Relaxed structures: Cmcm ScGe2(010) on F-43m ZnS(100)

2 cells of ScGe2(010) on 2 of ZnS(100), with [10-1] along [001]; the film is strained by +0.5% and −1.8% in the plane and +0.8% along its normal. The learned potential PET-MAD placed the film on the substrate, for up to three pairs of terminations. DFT then relaxed up to 6 Å on each side of the interface, with the rest of the substrate held and the rest of the film rigid, and the same atoms of each slab alone.

The interface (16 Ge, 14 S, 8 Sc and 14 Zn atoms), relaxed in r2SCAN+rVV10:
52
Lattice="3.7975 3.7975 0 -3.7975 3.7975 0 0 0 44.8" pbc="T T F"
Zn 1.893 1.901 6.598
S -0.215 1.901 6.799
S 0.205 5.699 6.795
Zn -0.002 0.001 8.185
Zn -0.002 3.801 8.185
S -1.901 3.815 9.537
S 1.896 3.783 9.536
Zn -1.898 1.899 10.876
Zn 1.899 1.901 10.897
S 0 1.899 12.219
S 0 5.696 12.219
Zn 0 0 13.562
Zn 0 3.797 13.562
S -1.899 3.798 14.905
S 1.899 3.797 14.905
Zn -1.899 1.899 16.247
Zn 1.899 1.899 16.247
S 0 1.899 17.59
S 0 5.696 17.59
Zn -3.796 3.797 18.94
Zn 0.002 3.797 18.924
S -1.885 3.795 20.268
S 1.888 3.796 20.269
Zn -1.896 1.897 21.619
Zn -1.896 5.694 21.618
S 0.003 1.724 22.953
S 0.003 5.866 22.953
Zn 0.006 3.795 23.821
Sc 0.004 1.796 25.606
Sc 0.004 5.793 25.606
Ge -1.815 3.795 26.012
Ge 1.824 3.795 26.011
Ge 0.005 3.794 27.817
Ge -3.793 3.795 27.857
Sc -1.893 1.896 28.467
Sc -1.893 5.694 28.467
Ge 0.006 1.89 30.702
Ge -1.897 3.797 30.663
Ge 1.9 3.797 30.663
Ge 0.005 5.688 30.702
Sc -3.79 3.792 32.894
Sc 0.007 3.792 32.894
Ge -1.89 1.892 33.612
Ge -1.89 5.69 33.612
Ge 0.01 1.895 35.308
Ge 0.01 5.692 35.308
Sc -1.891 3.793 35.941
Sc 1.907 3.793 35.941
Ge -3.783 3.794 38.221
Ge 0.014 3.794 38.221
Ge -1.893 5.689 38.214
Ge 1.904 5.689 38.214

The strained slab of Cmcm ScGe2(010) alone (16 Ge and 8 Sc atoms), relaxed in r2SCAN+rVV10:
24
Lattice="3.7975 3.7975 0 -3.7975 3.7975 0 0 0 25.6" pbc="T T F"
Sc 0.009 1.898 6.559
Sc 0.009 5.695 6.559
Ge -1.89 3.796 6.872
Ge 1.907 3.796 6.872
Ge -3.789 3.796 8.705
Ge 0.009 3.796 8.705
Sc -1.89 1.898 9.337
Sc -1.89 5.695 9.337
Ge -1.893 3.8 11.513
Ge 1.905 3.8 11.513
Ge 0.01 1.892 11.552
Ge 0.01 5.69 11.552
Sc -3.786 3.794 13.744
Sc 0.011 3.794 13.744
Ge -1.886 1.895 14.462
Ge -1.886 5.692 14.462
Ge 0.014 1.897 16.158
Ge 0.014 5.695 16.158
Sc -1.886 3.795 16.791
Sc 1.911 3.795 16.791
Ge -1.889 1.894 19.064
Ge -3.779 3.797 19.071
Ge 0.018 3.797 19.071
Ge -1.889 5.691 19.064

The interface (16 Ge, 14 S, 8 Sc and 14 Zn atoms), relaxed in r2SCAN+rVV10:
52
Lattice="3.7975 3.7975 0 -3.7975 3.7975 0 0 0 46.08" pbc="T T F"
S -0.004 1.899 6.582
Zn -0.004 0.452 8.191
Zn -0.002 3.349 8.189
S -1.901 3.801 9.453
S 1.893 3.801 9.454
Zn -1.876 5.699 10.807
Zn 1.87 5.699 10.809
S -0.003 1.899 12.135
S -0.003 5.697 12.164
Zn 0 0 13.49
Zn 0 3.797 13.49
S -1.899 3.798 14.832
S 1.899 3.797 14.832
Zn -1.899 1.899 16.175
Zn 1.899 1.899 16.175
S 0 1.899 17.518
S 0 5.696 17.518
Zn 0 0 18.86
Zn 0 3.797 18.86
S -1.899 3.796 20.161
S 1.899 3.795 20.234
Zn -1.897 1.957 21.539
Zn -1.897 5.633 21.541
S 0.002 1.896 22.875
S 0.003 5.694 22.875
Zn 0.501 3.795 24.219
Zn 3.298 3.795 24.218
S -1.899 3.8 25
Sc -1.887 1.906 26.629
Sc -1.887 5.7 26.627
Ge 0.036 3.803 27.361
Ge 3.783 3.803 27.363
Ge -1.887 3.805 29.039
Ge 1.909 3.804 29.053
Sc 0.012 1.906 29.779
Sc 0.012 5.704 29.779
Ge 0.009 0.011 31.972
Ge -1.886 1.901 32.011
Ge 0.008 3.808 31.972
Ge -1.886 5.698 32.011
Sc -1.885 3.803 34.203
Sc 1.913 3.803 34.203
Ge 0.016 1.903 34.921
Ge 0.016 5.701 34.921
Ge -1.882 1.906 36.617
Ge -1.882 5.703 36.617
Sc -3.782 3.804 37.25
Sc 0.015 3.804 37.25
Ge 0.012 1.902 39.523
Ge -1.877 3.805 39.53
Ge 1.92 3.805 39.53
Ge 0.012 5.7 39.523

The interface (16 Ge, 14 S, 8 Sc and 14 Zn atoms), relaxed in r2SCAN+rVV10:
52
Lattice="3.7975 3.7975 0 -3.7975 3.7975 0 0 0 44.8" pbc="T T F"
Zn 1.893 1.901 6.697
S -0.215 1.901 6.897
S 0.205 5.699 6.893
Zn -0.002 0.001 8.284
Zn -0.002 3.801 8.283
S -1.901 3.815 9.636
S 1.896 3.783 9.634
Zn -1.898 1.899 10.974
Zn 1.899 1.901 10.995
S 0 1.899 12.317
S 0 5.696 12.317
Zn 0 0 13.66
Zn 0 3.797 13.66
S -1.899 3.798 15.003
S 1.899 3.797 15.003
Zn -1.899 1.899 16.345
Zn 1.899 1.899 16.345
S 0 1.899 17.688
S 0 5.696 17.688
Zn -3.795 3.797 19.042
Zn 0.002 3.798 19.018
S -1.878 3.796 20.371
S 1.882 3.796 20.371
Zn -1.893 1.897 21.728
Zn -1.896 5.694 21.728
S 0.004 1.706 23.041
S 0.004 5.878 23.039
Zn 0.007 3.792 23.916
Ge 0.007 1.438 25.59
Ge 0.008 6.151 25.581
Ge -1.71 3.791 25.701
Ge 1.725 3.791 25.701
Sc -1.891 1.893 27.788
Sc -1.887 5.69 27.788
Ge -3.788 3.792 28.522
Ge 0.01 3.791 28.505
Ge -1.889 3.79 30.189
Ge 1.909 3.79 30.189
Sc 0.009 1.892 30.908
Sc 0.009 5.69 30.908
Ge -3.795 3.794 33.1
Ge 0.003 3.794 33.1
Ge -1.892 5.684 33.139
Ge 1.905 5.684 33.139
Sc -1.894 3.788 35.301
Sc 1.904 3.788 35.301
Ge 0.007 1.888 36.035
Ge 0.008 5.686 36.035
Ge -1.892 5.687 37.856
Ge 1.906 5.687 37.856
Sc 0.009 3.787 38.121
Sc 0.009 7.584 38.121

The strained slab of Cmcm ScGe2(010) alone (16 Ge and 8 Sc atoms), relaxed in r2SCAN+rVV10:
24
Lattice="3.7975 3.7975 0 -3.7975 3.7975 0 0 0 25.6" pbc="T T F"
Ge -1.884 3.79 6.522
Ge 1.914 3.793 6.522
Ge 0.014 1.893 6.563
Ge 0.017 5.69 6.56
Sc -1.885 1.892 8.769
Sc -1.883 5.69 8.766
Ge -3.783 3.792 9.423
Ge 0.015 3.791 9.423
Ge -1.884 3.79 11.135
Ge 1.914 3.79 11.135
Sc 0.015 1.892 11.855
Sc 0.015 5.689 11.855
Ge -3.789 3.794 14.047
Ge 0.008 3.794 14.047
Ge -1.887 1.887 14.086
Ge -1.887 5.684 14.086
Sc -1.889 3.788 16.248
Sc 1.909 3.788 16.248
Ge 0.013 1.888 16.982
Ge 0.013 5.686 16.982
Ge -1.886 1.89 18.802
Ge -1.886 5.687 18.802
Sc -3.783 3.787 19.068
Sc 0.014 3.787 19.068
